Relaxed structures from a DFT study of gaseous CH3OO; name: methylperoxyl radical

They can include metastable forms and fragments. An ion may have rearranged or come apart. Learned potentials proposed many of the starting structures.

The neutral form of the molecule with SMILES CO[O] (1 C, 3 H and 2 O atoms, doublet), relaxed in ωB97X-D3(BJ):
6
pbc="F F F"
C -0.438 -0.01 -0.006
O 0.866 -0.568 -0.267
O 1.807 0.244 0.123
H -0.539 0.928 -0.555
H -0.545 0.157 1.066
H -1.153 -0.751 -0.361

The cation of the molecule with SMILES CO[O] (1 C, 3 H and 2 O atoms, charge +1, triplet), relaxed in ωB97X-D3(BJ):
6
pbc="F F F"
C -0.55 0.032 0.119
O 0.892 -0.465 -0.463
O 1.885 0.166 -0.226
H -0.663 1.01 -0.345
H -0.386 0.016 1.194
H -1.178 -0.759 -0.28

The anion of the molecule with SMILES CO[O] (1 C, 3 H and 2 O atoms, charge -1, singlet), relaxed in ωB97X-D3(BJ):
6
pbc="F F F"
C -0.402 -0.043 -0.023
O 0.82 -0.627 -0.287
O 1.829 0.325 0.163
H -0.522 0.917 -0.56
H -0.53 0.168 1.055
H -1.194 -0.739 -0.349
